Relaxed point defects in In12Ga4Ir2O15 (Pnn2)

Each is one defect in a periodic cell, named by the atoms that it adds and removes. Nearby atoms may have rearranged, and its site needn't be the most stable one. Unless it was free, the lattice is the bulk crystal's, which may come from another functional.

Ga in place of one O atom (Ga17In48Ir8O59, charge -3), relaxed in r2SCAN:
132
Lattice="-6.834 0 7.4884 6.834 0 7.4884 0 19.6225 0" pbc="T T T"
In 0.098 7.441 1.664
In -0.147 12.354 1.677
In 0.043 2.574 1.868
In -0.119 17.186 1.873
O 1.618 13.802 2.04
O -1.587 5.82 2.066
O 1.668 1.242 2.262
In 1.794 5.069 3.608
Ir 1.812 7.707 3.646
Ga 1.592 0.072 3.695
O -2.344 1.343 3.652
O -3.212 3.834 3.681
O -0.139 3.763 3.696
Ga -1.671 4.937 3.683
In -3.054 9.618 3.674
Ir -1.736 11.941 3.677
In -1.777 14.56 3.678
Ga 1.58 14.686 3.663
O 3.164 15.73 3.667
O 0.078 15.864 3.669
O 2.947 18.452 3.679
O 0.031 18.7 3.678
Ga -1.94 19.19 3.67
In 0.379 9.999 3.758
O 1.681 1.247 5.119
O -1.69 5.863 5.267
O 1.617 13.88 5.315
In -3.299 2.365 5.373
In 3.529 2.394 5.396
In -3.592 17.047 5.421
In 3.246 17.046 5.427
O -1.91 18.375 5.394
O 4.929 18.385 5.409
In -0.121 17.188 5.476
In 0.09 2.624 5.55
In -0.023 7.259 5.617
In -3.498 12.197 5.617
In 3.368 12.3 5.607
In 3.487 7.169 5.669
O 1.57 11.187 5.671
In -0.155 12.421 5.672
O -5.108 3.903 5.779
O 1.824 3.89 5.785
O -1.633 8.731 5.833
O -1.817 15.653 5.793
O 5.033 15.66 5.78
In -3.471 7.442 5.899
O 5.095 8.612 5.906
In -6.622 0.08 7.427
In 0.193 0.084 7.429
Ir -1.648 2.012 7.413
Ir 5.219 2.03 7.415
In -1.739 4.646 7.412
In 5.28 4.673 7.414
Ga -5.124 4.801 7.408
Ga 1.791 4.813 7.412
O 0.119 5.599 7.408
O -3.538 5.696 7.413
O 3.449 5.658 7.419
O -6.624 5.932 7.406
Ga 1.707 8.091 7.413
O -6.094 8.56 7.405
Ga -1.743 9.725 7.418
Ga 5.057 9.734 7.408
Ga -5.338 10.224 7.412
Ga 1.587 10.359 7.412
O -3.334 10.745 7.418
O 3.611 10.941 7.412
O 6.396 11.032 7.412
O -0.44 11.055 7.415
O -3.338 13.592 7.417
O 3.498 13.682 7.414
O 6.59 13.736 7.413
O -0.251 13.773 7.415
Ga -1.85 14.757 7.419
Ga 5.026 14.775 7.411
In -5.187 14.851 7.418
In 1.645 14.895 7.417
Ir -5.193 17.503 7.416
Ir 1.645 17.531 7.42
In -3.141 19.411 7.411
In 3.698 19.43 7.412
In -3.466 7.452 8.93
O 5.107 8.599 8.892
O -5.11 3.903 9.039
O 1.818 3.889 9.04
O -1.613 8.729 8.999
O -1.816 15.655 9.042
O 5.034 15.658 9.044
O -5.29 11.037 9.141
In -0.017 7.249 9.207
In 3.495 7.173 9.162
O 1.57 11.187 9.153
In -3.5 12.188 9.215
In 3.371 12.294 9.218
In -0.154 12.423 9.159
In 0.079 2.631 9.283
In -3.31 2.36 9.446
In 3.522 2.391 9.425
In 3.251 17.046 9.403
In -3.592 17.053 9.412
In -0.119 17.184 9.36
O -1.905 18.376 9.443
O 4.933 18.385 9.426
O 1.617 13.879 9.516
O -1.689 5.859 9.557
O 1.667 1.237 9.692
Ga 1.597 0.071 11.127
O -3.217 3.832 11.139
O -0.144 3.763 11.136
Ga -1.679 4.936 11.144
In 0.377 9.998 11.059
Ir -1.735 11.939 11.149
O -2.345 1.344 11.17
In 1.796 5.068 11.218
Ir 1.817 7.707 11.177
In -3.05 9.614 11.185
In -1.777 14.561 11.153
Ga 1.58 14.685 11.17
O 3.165 15.728 11.163
O 0.079 15.864 11.164
O 2.948 18.449 11.152
O 0.033 18.702 11.165
Ga -1.941 19.191 11.169
O 1.684 1.253 12.547
O -1.594 5.824 12.759
O 1.621 13.802 12.792
In 0.05 2.565 12.962
In -0.118 17.192 12.96
In 0.089 7.446 13.148
In -0.143 12.351 13.149
O 1.55 11.037 13.173

Ga in place of one O atom (Ga17In48Ir8O59, charge +2, atomic moments summing to 0.7 μB), loosely relaxed in r2SCAN:
132
Lattice="-6.834 0 7.4884 6.834 0 7.4884 0 19.6225 0" pbc="T T T"
In 0.098 7.357 1.558
In -0.153 12.298 1.749
In 0.123 2.633 1.776
In -0.128 17.208 1.876
O -1.602 5.83 2.052
O 1.594 13.685 2.054
O 1.705 1.309 2.244
Ga 1.775 9.97 2.218
O -0.073 3.792 3.646
In 1.764 5.063 3.601
Ir 1.782 7.802 3.593
Ga 1.6 0.103 3.66
O -2.294 1.375 3.668
O -3.201 3.868 3.656
Ga -1.627 4.885 3.651
Ir -1.828 11.937 3.697
In -1.804 14.595 3.655
Ga 1.56 14.672 3.661
O 3.125 15.714 3.663
O 0.065 15.83 3.654
O 2.957 18.478 3.67
O 0.044 18.712 3.672
Ga -1.93 19.208 3.675
In -0.095 9.902 4.168
O 1.706 1.304 5.077
O -1.583 5.854 5.239
O 1.576 13.797 5.3
In -3.268 2.381 5.366
In 3.563 2.385 5.361
In -3.594 17.079 5.426
In 3.233 17.072 5.42
O -1.9 18.408 5.419
O 4.924 18.398 5.409
In 0.121 2.638 5.522
In -3.278 7.229 5.495
In -0.12 17.203 5.461
In 3.422 7.113 5.557
In -3.565 12.33 5.616
In 3.245 12.295 5.607
In 0.153 7.351 5.709
O 1.462 11.04 5.71
In -0.195 12.472 5.699
O -5.016 4.009 5.784
O 1.797 4.047 5.776
O -1.82 15.648 5.777
O 5.011 15.633 5.789
O 4.985 8.612 5.865
O -1.658 8.582 5.965
O -5.869 8.375 7.244
Ga -5.32 10.117 7.172
O -3.409 10.783 7.341
In -6.671 0.081 7.411
In 0.167 0.096 7.394
Ir -1.614 2.121 7.401
Ir 5.212 2.104 7.401
In 5.161 4.733 7.416
In -1.672 4.76 7.405
Ga -5.044 4.946 7.375
Ga 1.769 4.893 7.419
O -6.667 5.913 7.357
O 0.197 5.953 7.402
O 3.303 6.042 7.41
O -3.514 6.103 7.386
O 1.15 8.442 7.379
Ga 5.042 9.747 7.384
Ga -1.831 9.76 7.412
Ga 1.484 10.24 7.437
O 3.49 10.767 7.405
O 6.498 10.94 7.448
O -0.476 11 7.449
O -3.353 13.624 7.434
O 3.462 13.61 7.411
O -0.276 13.755 7.445
Ga -1.853 14.812 7.428
Ga 4.986 14.761 7.428
In -5.246 14.891 7.433
In 1.619 14.915 7.439
Ir -5.207 17.524 7.418
Ir 1.63 17.541 7.416
In 3.694 19.449 7.404
In -3.13 19.45 7.409
O 6.548 13.681 7.468
O 5.126 8.491 8.728
O -1.712 8.541 8.806
O 1.801 3.995 9.022
O -5.033 4.05 8.998
In 0.148 7.429 9.09
O 4.999 15.642 9.057
O -1.829 15.66 9.07
O 1.533 11.036 9.172
In -3.476 12.304 9.214
In 3.302 12.295 9.192
In -0.154 12.411 9.184
In 0.113 2.609 9.29
In -3.267 7.192 9.271
In 3.529 7.207 9.267
In -3.267 2.376 9.436
In 3.566 2.361 9.448
In -3.596 17.088 9.412
In 3.236 17.088 9.413
In -0.126 17.22 9.367
O -1.907 18.42 9.411
O 4.93 18.406 9.421
O -1.611 5.826 9.544
O 1.598 13.796 9.545
O 1.704 1.288 9.742
O -2.307 1.379 11.149
O -3.23 3.879 11.136
Ga -1.634 4.871 11.135
In 1.779 5.04 11.142
Ir 1.783 7.709 11.119
In 3.436 9.815 11.115
In 0.3 10.01 11.109
Ga 1.598 0.093 11.161
O -0.094 3.77 11.156
Ir -1.763 11.938 11.188
In -1.799 14.603 11.178
Ga 1.562 14.701 11.169
O 3.137 15.728 11.166
O 0.059 15.851 11.166
O 2.961 18.476 11.165
O 0.037 18.714 11.163
Ga -1.935 19.212 11.16
In -2.94 9.643 11.544
O 1.713 1.287 12.582
O -1.669 5.844 12.725
O 1.575 13.798 12.808
In 0.127 2.62 13.026
O 1.508 11.005 12.991
In -0.127 17.206 12.958
In 0.047 7.347 13.07
In -0.168 12.411 13.172

Ga in place of one O atom (Ga17In48Ir8O59, charge +4, atomic moments summing to 0.6 μB), loosely relaxed in r2SCAN:
132
Lattice="-6.834 0 7.4884 6.834 0 7.4884 0 19.6225 0" pbc="T T T"
In 0.201 7.266 1.522
In -0.07 12.399 1.728
In 0.102 2.63 1.779
In -0.108 17.224 1.865
O -1.594 5.865 2.026
O 1.593 13.821 2.061
O 1.686 1.286 2.186
In -0.416 9.735 3.264
Ga 1.604 0.112 3.633
O -2.278 1.39 3.626
O -0.108 3.802 3.641
O -3.252 3.852 3.595
Ga -1.683 4.846 3.584
O 2.97 18.499 3.649
Ga -1.918 19.221 3.642
In 1.75 5.013 3.678
Ir 1.74 7.752 3.666
Ir -1.802 11.955 3.682
In -1.765 14.629 3.684
Ga 1.571 14.728 3.706
O 3.148 15.742 3.669
O 0.073 15.867 3.672
O 0.048 18.725 3.654
O 1.709 1.364 5.008
O -1.736 5.812 5.18
In 3.581 2.348 5.345
In -3.275 2.356 5.326
O 1.593 13.764 5.294
Ga 1.653 9.367 5.365
In -3.589 17.104 5.404
In 3.245 17.109 5.408
O -1.9 18.425 5.392
In 0.108 2.632 5.523
In 3.59 7.161 5.51
In -3.419 7.261 5.515
In -0.114 17.247 5.455
In -0.1 7.163 5.56
In -3.509 12.414 5.617
In 3.369 12.379 5.641
O -5.043 4.001 5.73
In -0.162 12.354 5.671
O 1.729 4.13 5.779
O -1.812 15.652 5.767
O 5.03 15.651 5.766
O 1.629 11.115 5.948
O -1.742 8.468 6.101
O 5.141 8.475 6.15
O 1.426 8.639 7.096
Ga -5.253 10.101 7.089
Ga -5.074 4.86 7.345
O -6.659 5.919 7.334
O -3.558 6.042 7.348
O -5.525 8.327 7.332
In -6.646 0.103 7.421
In 0.161 0.098 7.417
Ir -1.634 2.112 7.378
Ir 5.216 2.114 7.387
In -1.729 4.721 7.381
In 5.122 4.732 7.391
Ga 1.751 5.006 7.404
O 0.128 6.053 7.393
O 3.311 6.127 7.4
Ga -1.834 9.747 7.449
O -3.341 13.634 7.428
O -0.274 13.697 7.408
O 3.486 13.664 7.412
O 6.551 13.675 7.43
Ga -1.822 14.811 7.41
Ga 5.019 14.814 7.411
In -5.241 14.93 7.4
In 1.595 14.931 7.377
Ir -5.194 17.541 7.403
Ir 1.639 17.552 7.402
In -3.127 19.445 7.386
In 3.722 19.442 7.399
Ga 5.122 9.766 7.485
O -3.474 10.716 7.498
O 6.666 10.876 7.469
O 3.589 10.793 7.609
O -0.4 10.91 7.568
Ga 1.595 10.334 7.794
O -1.873 8.584 8.937
O -5.061 4.067 9.011
O 1.749 4.067 8.981
O 5.328 8.626 8.984
O -1.811 15.646 9.058
O 5.036 15.648 9.059
In 0.107 2.625 9.246
In -3.433 7.113 9.192
In -0.043 7.299 9.198
In -3.574 12.38 9.221
In -0.158 12.483 9.222
In 3.366 12.467 9.234
In 3.574 7.27 9.299
In -0.114 17.217 9.348
In -3.283 2.349 9.417
In 3.552 2.348 9.405
O 1.597 11.107 9.447
In -3.588 17.095 9.396
In 3.253 17.089 9.391
O -1.895 18.421 9.38
O 4.944 18.422 9.38
O -1.71 5.825 9.538
O 1.599 13.841 9.525
O 1.691 1.301 9.7
In -3.152 9.75 10.716
Ga 1.604 0.094 11.117
O -2.287 1.387 11.12
O -0.11 3.767 11.114
O -3.258 3.86 11.138
Ga -1.661 4.828 11.119
In 1.752 5.035 11.1
Ir 1.712 7.733 11.064
O 2.975 18.488 11.129
O 0.045 18.713 11.133
Ga -1.919 19.217 11.129
In 0.107 9.946 11.157
In 3.174 9.991 11.158
Ir -1.792 11.939 11.163
In -1.791 14.629 11.168
Ga 1.575 14.746 11.156
O 3.163 15.738 11.155
O 0.062 15.861 11.157
O 1.71 1.284 12.538
O -1.621 5.823 12.688
O 1.597 13.799 12.779
O 1.616 10.991 12.917
In -0.114 17.244 12.94
O -1.898 18.425 12.88
In 0.112 2.592 12.98
In 0.106 7.343 13.123
In -0.114 12.409 13.128

Ga in place of one O atom (Ga17In48Ir8O59, charge -2, atomic moments summing to 0.8 μB), loosely relaxed in r2SCAN:
132
Lattice="-6.834 0 7.4884 6.834 0 7.4884 0 19.6225 0" pbc="T T T"
In 0.145 7.454 1.638
In -0.159 12.348 1.672
In 0.094 2.616 1.818
In -0.131 17.198 1.876
O 1.596 13.806 2.037
O -1.593 5.831 2.054
O 1.683 1.274 2.262
Ga -1.666 4.898 3.634
In -3.204 9.701 3.603
Ga 1.587 0.087 3.684
O -2.349 1.351 3.657
O -0.131 3.75 3.678
O -3.229 3.839 3.656
In 1.763 5.062 3.717
Ir 1.771 7.719 3.69
In 0.29 9.988 3.72
Ir -1.768 11.939 3.679
In -1.788 14.571 3.678
Ga 1.563 14.701 3.656
O 3.151 15.736 3.663
O 0.06 15.871 3.668
O 2.94 18.463 3.673
O 0.026 18.712 3.671
Ga -1.945 19.198 3.672
O 1.676 1.252 5.115
O -1.699 5.816 5.237
O 1.591 13.898 5.312
In -3.294 2.384 5.364
In 3.531 2.38 5.404
In -3.595 17.058 5.429
In 3.233 17.059 5.424
O -1.911 18.387 5.401
O 4.918 18.393 5.411
In 0.076 2.605 5.544
In -0.127 17.196 5.471
In -3.407 7.237 5.585
In -3.521 12.226 5.614
In 3.341 12.364 5.611
In 3.509 7.192 5.684
In -0.028 7.267 5.658
O 1.562 11.221 5.683
In -0.175 12.421 5.665
O 1.792 3.897 5.797
O -5.048 3.979 5.813
O -1.824 15.651 5.792
O 5.021 15.664 5.776
O -1.79 8.577 5.938
O 5.154 8.602 5.947
In -6.654 0.069 7.419
In 0.151 0.08 7.422
Ir -1.667 2.043 7.416
Ir 5.224 2.044 7.416
In -1.779 4.671 7.418
In 5.266 4.688 7.417
Ga 1.764 4.828 7.418
Ga -5.076 4.921 7.418
O 0.084 5.627 7.414
O 3.425 5.667 7.416
O -6.636 5.965 7.409
O -3.525 6.008 7.417
Ga 1.72 8.125 7.408
O -5.681 8.445 7.405
Ga -1.794 9.726 7.404
Ga 5.014 9.764 7.405
Ga -5.319 10.233 7.404
Ga 1.585 10.384 7.41
O -3.357 10.752 7.411
O -0.471 11.016 7.41
O 3.613 10.987 7.41
O 6.435 10.966 7.406
O -3.356 13.598 7.416
O 3.472 13.719 7.414
O 6.56 13.719 7.412
O -0.272 13.756 7.414
Ga -1.862 14.761 7.419
Ga 5.012 14.797 7.413
In -5.213 14.859 7.418
In 1.609 14.916 7.417
Ir -5.206 17.508 7.421
Ir 1.629 17.545 7.418
In -3.176 19.437 7.417
In 3.688 19.436 7.416
O -1.773 8.564 8.859
O 5.166 8.597 8.853
O 1.789 3.893 9.035
O -5.052 3.977 9.02
O -1.823 15.654 9.043
In 3.514 7.202 9.138
O 1.56 11.22 9.137
O 5.022 15.664 9.051
In -3.4 7.248 9.243
In -0.02 7.261 9.161
O -5.297 11.039 9.153
In -3.522 12.217 9.212
In -0.176 12.42 9.161
In 3.343 12.358 9.213
In 0.069 2.604 9.293
In 3.525 2.375 9.423
In -3.596 17.063 9.408
In 3.235 17.061 9.41
In -0.126 17.196 9.366
O -1.909 18.388 9.44
O 4.92 18.394 9.427
In -3.302 2.38 9.463
O 1.592 13.897 9.519
O -1.697 5.816 9.589
O 1.667 1.244 9.707
Ga 1.592 0.085 11.147
In 1.764 5.061 11.114
Ir 1.775 7.716 11.132
In 0.292 9.987 11.095
In -1.789 14.571 11.15
O -2.348 1.352 11.172
O -0.13 3.748 11.156
O -3.23 3.839 11.17
Ga -1.665 4.896 11.191
In -3.209 9.702 11.245
Ir -1.767 11.938 11.155
Ga 1.567 14.701 11.175
O 3.154 15.735 11.168
O 0.062 15.87 11.165
O 2.943 18.46 11.163
O 0.029 18.713 11.171
Ga -1.946 19.199 11.17
O 1.694 1.281 12.559
O -1.593 5.832 12.771
O 1.599 13.807 12.793
In 0.103 2.614 13.019
In -0.129 17.199 12.958
O 1.542 11.04 13.146
In -0.157 12.349 13.149
In 0.138 7.455 13.176

Ga in place of one Ir atom (Ga17In48Ir7O60, charge -2), loosely relaxed in r2SCAN:
132
Lattice="-6.834 0 7.4884 6.834 0 7.4884 0 19.6225 0" pbc="T T T"
In 0.169 7.449 1.636
O 1.464 11.025 1.683
In -0.229 12.382 1.676
In 0.22 2.712 1.822
In -0.146 17.168 1.885
O 1.536 13.785 2.016
O -1.585 5.847 2.076
O 1.745 1.3 2.228
O -3.156 3.849 3.641
In -3.316 9.751 3.645
In -1.929 14.534 3.617
O -0.07 15.765 3.598
O 2.987 18.489 3.613
Ga 1.633 0.109 3.674
O -2.259 1.351 3.684
O -0.032 3.8 3.691
Ga -1.592 4.894 3.661
In 1.843 5.062 3.702
Ir 1.799 7.697 3.666
In 0.245 9.991 3.682
Ir -1.838 11.881 3.662
Ga 1.457 14.654 3.66
O 3.015 15.725 3.72
O 0.076 18.775 3.763
Ga -1.841 19.185 3.767
O 1.791 1.365 5.044
O 1.518 13.635 5.184
O -1.605 5.815 5.263
In -3.217 2.375 5.361
In 3.674 2.367 5.386
In -3.665 17.041 5.401
In 3.215 17.111 5.402
In -3.29 7.199 5.525
In 3.553 7.222 5.534
O -1.925 18.38 5.52
In 0.193 2.656 5.556
In -3.604 12.246 5.596
In 3.218 12.216 5.611
In 0.146 7.421 5.699
O 1.457 10.95 5.651
In -0.234 12.337 5.66
O -2.124 15.47 5.742
In -0.233 16.91 5.666
O 1.869 4.039 5.815
O -4.927 4.064 5.788
O 4.907 15.644 5.812
O -1.706 8.499 6.006
O 5.146 8.524 6.002
In -6.383 0.218 7.417
In 0.129 0.178 7.405
Ir -1.598 2.147 7.414
Ir 5.4 2.252 7.409
In -1.646 4.787 7.408
In 5.235 4.851 7.409
Ga -5.005 4.954 7.41
Ga 1.823 4.965 7.407
O 0.212 5.94 7.406
O -6.573 5.996 7.41
O -3.478 6.094 7.411
O 3.357 6.096 7.41
O 1.118 8.388 7.411
O -5.734 8.465 7.415
Ga -1.849 9.699 7.418
Ga 5 9.722 7.415
Ga -5.369 10.248 7.419
Ga 1.449 10.182 7.411
O 3.396 10.627 7.413
O -3.414 10.674 7.419
O -0.47 10.899 7.412
O 6.344 10.974 7.416
O 3.524 13.408 7.412
O -3.513 13.491 7.412
O -0.483 13.594 7.413
O 6.494 13.722 7.413
Ga -2.011 14.665 7.411
Ga 4.864 14.715 7.414
In -5.291 14.859 7.411
In 1.462 14.955 7.414
Ir -5.239 17.52 7.407
Ga 2.125 18.229 7.41
In -3.019 19.36 7.41
In 4.226 19.589 7.406
O -1.7 8.505 8.834
O 5.149 8.523 8.826
O 1.867 4.038 8.999
O -4.928 4.064 9.033
O 4.906 15.643 9.016
In 0.147 7.415 9.118
O -2.12 15.473 9.08
O 1.457 10.947 9.172
In -3.6 12.246 9.229
In 3.219 12.213 9.21
In -0.232 12.339 9.167
In -0.231 16.919 9.16
In 0.191 2.657 9.262
In -3.288 7.197 9.299
In 3.553 7.221 9.286
O -1.929 18.388 9.301
In 3.671 2.363 9.427
In -3.662 17.042 9.422
In 3.212 17.113 9.421
In -3.218 2.375 9.454
O 4.98 18.398 9.508
O -1.599 5.815 9.554
O 1.519 13.632 9.641
O 1.785 1.357 9.762
Ga 1.627 0.108 11.141
O -2.257 1.352 11.133
O -0.03 3.799 11.128
In 1.842 5.06 11.118
Ir 1.799 7.691 11.146
In 0.245 9.989 11.138
O 3.011 15.725 11.102
O 0.073 18.771 11.063
Ga -1.841 19.186 11.061
O -3.152 3.851 11.172
Ga -1.586 4.896 11.158
In -3.315 9.745 11.176
Ir -1.836 11.873 11.167
In -1.927 14.532 11.206
Ga 1.454 14.651 11.167
O -0.072 15.763 11.229
O 2.983 18.489 11.21
O 1.748 1.306 12.578
O -1.584 5.848 12.742
O 1.535 13.784 12.81
O -1.854 18.4 12.808
In -0.148 17.167 12.941
In 0.222 2.71 13
In 0.169 7.456 13.188
O 1.464 11.025 13.154
In -0.231 12.377 13.154

Ga in place of one Ir atom (Ga17In48Ir7O60, charge -1, atomic moments summing to 0.7 μB), loosely relaxed in r2SCAN:
132
Lattice="-6.834 0 7.4884 6.834 0 7.4884 0 19.6225 0" pbc="T T T"
In 0.166 7.437 1.629
O 1.513 11.027 1.671
In -0.18 12.362 1.675
In 0.153 2.673 1.808
In -0.119 17.193 1.874
O 1.577 13.781 2.015
O -1.6 5.833 2.073
O 1.697 1.285 2.242
In -1.852 14.54 3.634
Ga 1.532 14.657 3.647
O 3.122 15.684 3.637
O 0.019 15.804 3.632
Ga 1.581 0.105 3.681
O -2.334 1.376 3.671
O -0.071 3.783 3.678
O -3.201 3.865 3.667
Ga -1.621 4.889 3.662
In 1.792 5.059 3.681
Ir 1.801 7.704 3.673
In -3.285 9.738 3.689
In 0.255 9.974 3.668
Ir -1.799 11.885 3.654
O 2.93 18.474 3.703
O 0.017 18.743 3.724
Ga -1.943 19.219 3.694
O 1.72 1.34 5.06
O 1.568 13.686 5.22
O -1.608 5.818 5.264
In -3.255 2.387 5.395
In 3.583 2.402 5.408
In 3.286 17.008 5.41
In -3.683 17.053 5.373
O -2.015 18.422 5.432
In 0.123 2.645 5.547
In -3.3 7.19 5.531
In 3.539 7.209 5.544
In -0.291 17.127 5.471
O 4.92 18.427 5.455
In 3.288 12.196 5.599
In -3.552 12.266 5.604
In -0.2 12.313 5.644
In 0.139 7.414 5.697
O 1.51 10.986 5.665
O -1.983 15.574 5.738
O -4.989 4.043 5.799
O 1.821 4.022 5.815
O 5.047 15.604 5.772
O -1.715 8.516 5.984
O 5.14 8.527 5.979
In -6.534 0.146 7.42
Ir -1.605 2.144 7.423
Ir 5.29 2.206 7.419
In -1.66 4.77 7.412
In 5.207 4.815 7.42
Ga -5.029 4.945 7.414
Ga 1.794 4.948 7.413
O 0.196 5.947 7.412
O -6.602 5.985 7.412
O -3.497 6.083 7.412
O 3.332 6.075 7.417
O 1.117 8.402 7.408
O -5.713 8.457 7.408
Ga -1.828 9.702 7.41
Ga 5.034 9.713 7.402
Ga -5.341 10.242 7.41
Ga 1.491 10.187 7.406
O -3.375 10.719 7.413
O 3.45 10.664 7.409
O -0.445 10.904 7.403
O 6.382 10.963 7.405
O 3.548 13.467 7.398
O -3.416 13.564 7.409
O -0.401 13.605 7.393
O 6.57 13.691 7.406
Ga -1.907 14.731 7.391
In 1.589 14.699 7.378
Ga 4.979 14.708 7.397
In -5.238 14.874 7.405
Ga 1.588 17.367 7.36
Ir -5.208 17.526 7.408
In -3.004 19.404 7.406
In 0.498 0.284 7.506
In 3.905 19.538 7.46
O -1.704 8.509 8.826
O 5.15 8.517 8.817
O -4.99 4.034 9.026
O 1.821 4.032 9.02
O -1.892 15.626 9.018
O 4.993 15.634 9.002
In 0.148 7.414 9.122
O 1.506 10.987 9.146
In 3.284 12.194 9.205
In -3.552 12.25 9.208
In -0.197 12.319 9.152
In 0.104 2.692 9.303
In -3.294 7.193 9.293
In 3.547 7.216 9.288
In -3.266 2.366 9.446
In 3.578 2.401 9.433
In -3.64 17.062 9.418
In 3.282 17.095 9.371
In -0.233 17.228 9.39
O -1.992 18.443 9.43
O 4.972 18.416 9.452
O -1.609 5.817 9.563
O 1.564 13.695 9.565
O 1.688 1.342 9.776
In -3.279 9.735 11.149
In 0.258 9.978 11.142
In -1.811 14.541 11.127
Ga 1.526 14.672 11.134
O 3.095 15.724 11.1
O 2.913 18.489 11.115
Ga 1.569 0.121 11.179
O -2.335 1.381 11.179
O -0.074 3.801 11.168
O -3.204 3.864 11.166
Ga -1.634 4.897 11.169
In 1.797 5.069 11.151
Ir 1.801 7.71 11.153
Ir -1.792 11.884 11.151
O 0.029 15.836 11.162
O -0.004 18.766 11.197
Ga -1.969 19.219 11.188
O 1.712 1.309 12.599
O -1.604 5.836 12.76
O 1.58 13.799 12.774
In 0.152 2.68 13.037
In -0.147 17.198 12.974
In -0.176 12.368 13.133
In 0.159 7.44 13.188
O 1.52 11.04 13.155

Ga in place of one Ir atom (Ga17In48Ir7O60, charge -3, atomic moments summing to 0.7 μB), loosely relaxed in r2SCAN:
132
Lattice="-6.834 0 7.4884 6.834 0 7.4884 0 19.6225 0" pbc="T T T"
In 0.177 7.444 1.634
O 1.474 11.027 1.68
In -0.219 12.384 1.676
In 0.215 2.716 1.838
In -0.141 17.176 1.883
O 1.556 13.777 2.007
O -1.581 5.851 2.082
O 1.75 1.298 2.204
Ga 1.646 0.104 3.649
O -3.164 3.857 3.624
In -1.944 14.534 3.578
Ga 1.48 14.658 3.645
O -0.067 15.737 3.57
O 3.021 18.51 3.591
O -2.225 1.357 3.682
O -0.039 3.792 3.714
Ga -1.591 4.884 3.662
In 1.818 5.056 3.738
Ir 1.79 7.702 3.686
In -3.334 9.755 3.659
In 0.224 9.986 3.691
Ir -1.835 11.875 3.658
O 3.019 15.744 3.726
O 0.102 18.754 3.702
Ga -1.831 19.18 3.759
O 1.804 1.39 4.98
O 1.534 13.619 5.156
In -3.224 2.404 5.33
O -1.611 5.829 5.254
In 3.673 2.344 5.412
In -3.612 17.058 5.423
In -3.306 7.194 5.518
In 3.562 7.217 5.528
In 3.171 17.144 5.453
O -1.839 18.377 5.511
In 0.197 2.586 5.606
In 3.226 12.215 5.619
In -3.589 12.25 5.599
In -0.183 16.839 5.636
In 0.126 7.415 5.698
O 1.461 10.955 5.658
In -0.223 12.353 5.653
O -2.11 15.457 5.738
O 1.848 4.03 5.827
O -4.947 4.088 5.77
O 4.897 15.64 5.811
O -1.725 8.508 5.992
O 5.157 8.521 5.991
In -6.361 0.241 7.415
Ir -1.664 2.184 7.405
Ir 5.415 2.28 7.406
In -1.665 4.792 7.416
Ga -5.011 4.949 7.408
In 5.231 4.85 7.41
Ga 1.814 4.965 7.407
O 0.202 5.944 7.409
O -6.578 6.002 7.409
O -3.501 6.114 7.411
O 3.349 6.102 7.409
O 1.08 8.395 7.408
O -5.723 8.466 7.411
Ga -1.848 9.701 7.415
Ga 5.012 9.718 7.405
Ga 1.443 10.182 7.409
Ga -5.364 10.251 7.418
O 3.4 10.597 7.412
O -3.409 10.684 7.419
O -0.473 10.902 7.41
O 6.355 10.969 7.414
O 3.567 13.368 7.415
O -3.49 13.491 7.411
O -0.46 13.594 7.416
O 6.505 13.723 7.413
Ga -1.986 14.662 7.414
Ga 4.865 14.72 7.413
In -5.277 14.856 7.412
In 1.503 15.011 7.439
Ir -5.229 17.497 7.417
Ga 2.081 18.549 7.413
In -3.246 19.454 7.432
In -0.301 19.531 7.351
In 4.37 19.524 7.41
O -1.713 8.501 8.825
O 5.162 8.516 8.814
O 1.85 4.024 8.986
O -4.945 4.088 9.047
O 4.9 15.637 9.019
In 0.135 7.411 9.118
O -2.112 15.458 9.087
In 0.202 2.566 9.205
O 1.46 10.954 9.16
In -3.585 12.246 9.225
In 3.227 12.203 9.207
In -0.222 12.349 9.174
In -0.19 16.883 9.197
In -3.302 7.2 9.305
In 3.562 7.227 9.289
O -1.865 18.382 9.323
In 3.677 2.339 9.406
In -3.62 17.051 9.412
In 3.172 17.144 9.371
In -3.223 2.404 9.487
O 4.977 18.388 9.505
O -1.61 5.827 9.564
O 1.533 13.619 9.673
O 1.81 1.376 9.827
O -2.227 1.361 11.142
O -0.036 3.785 11.096
In 1.819 5.052 11.074
Ir 1.791 7.701 11.138
In 0.222 9.982 11.136
O 3.016 15.746 11.104
O 0.103 18.754 11.12
Ga -1.836 19.184 11.071
Ga 1.651 0.103 11.17
O -3.164 3.859 11.191
Ga -1.585 4.879 11.153
In -3.336 9.757 11.185
Ir -1.834 11.875 11.169
In -1.938 14.536 11.241
Ga 1.474 14.663 11.182
O 3.028 18.508 11.24
O -0.071 15.741 11.259
O 1.756 1.302 12.606
O -1.578 5.848 12.734
O 1.55 13.777 12.819
O -1.858 18.387 12.808
In -0.14 17.177 12.947
In 0.214 2.712 12.976
In 0.176 7.445 13.184
O 1.476 11.024 13.152
In -0.22 12.38 13.152
